Relaxed crystal structures

RbCdSF (P63mc), relaxed in r2SCAN+rVV10:
{"group": "P6_3mc", "cell": {"a": 4.211, "c": 12.916}, "sites": [["Cd", "2a", 0, 0, 0], ["F", "2a", 0, 0, 0.1687], ["Rb", "2b", "1/3", "2/3", 0.2522], ["S", "2b", "1/3", "2/3", 0.9454]]}

CdHSF (P63mc), relaxed in r2SCAN+rVV10:
{"group": "P6_3mc", "cell": {"a": 4.116, "c": 10.512}, "sites": [["Cd", "2a", 0, 0, 0], ["S", "2b", "1/3", "2/3", 0.0645], ["H", "2b", "1/3", "2/3", 0.244], ["F", "2b", "1/3", "2/3", 0.3387]]}

CdHSF (Pmn21), relaxed in r2SCAN+rVV10:
{"group": "Pmn2_1", "cell": {"a": 4.147, "b": 12.267, "c": 5.732}, "sites": [["Cd", "2a", 0, 0.099, 0], ["Cd", "2a", 0, 0.7728, 0.032], ["S", "2a", 0, 0.9256, 0.7469], ["S", "2a", 0, 0.2679, 0.7531], ["F", "2a", 0, 0.4799, -0.0228], ["F", "2a", 0, 0.6415, 0.7342], ["H", "2a", 0, 0.4058, 0.9089], ["H", "2a", 0, 0.5707, 0.8101]]}

LiCdTeCl (I212121), relaxed in r2SCAN+rVV10:
{"group": "I2_12_12_1", "cell": {"a": 6.456, "b": 6.555, "c": 10.288}, "sites": [["Cd", "4c", 0, 0.25, 0.3504], ["Li", "4c", 0, 0.25, 0.925], ["Te", "4a", 0.2928, 0, 0.25], ["Cl", "4b", 0.25, 0.4989, 0]]}

Li2Cd2PCl3 (P-4m2), relaxed in r2SCAN+rVV10:
{"group": "P-4m2", "cell": {"a": 4.375, "c": 9.563}, "sites": [["P", "1a", 0, 0, 0], ["Cd", "2g", 0, 0.5, 0.1184], ["Cl", "2f", 0.5, 0.5, 0.2928], ["Li", "2g", 0, 0.5, 0.6027], ["Cl", "1d", 0, 0, 0.5]]}

MgCdAsCl (I212121), relaxed in r2SCAN+rVV10:
{"group": "I2_12_12_1", "cell": {"a": 5.327, "b": 6.291, "c": 13.165}, "sites": [["As", "4c", 0, 0.25, 0.3816], ["Cl", "4c", 0, 0.25, 0.9027], ["Cd", "4a", 0.1736, 0, 0.25], ["Mg", "4b", 0.25, 0.5087, 0]]}

LiCd2AlS4 (P21), relaxed in r2SCAN+rVV10:
{"group": "P2_1", "cell": {"a": 7.984, "b": 6.421, "c": 6.915, "beta": 89.43}, "sites": [["Cd", "2a", 0.1144, 0, 0.1115], ["Cd", "2a", 0.3651, 0.0073, 0.5753], ["Al", "2a", 0.6232, -0.0099, 0.082], ["Li", "2a", 0.8699, 0.0057, 0.5804], ["S", "2a", 0.1464, 0.3955, 0.0808], ["S", "2a", 0.3712, 0.4003, 0.6083], ["S", "2a", 0.6073, 0.3527, 0.0695], ["S", "2a", 0.8891, 0.3645, 0.5601]]}
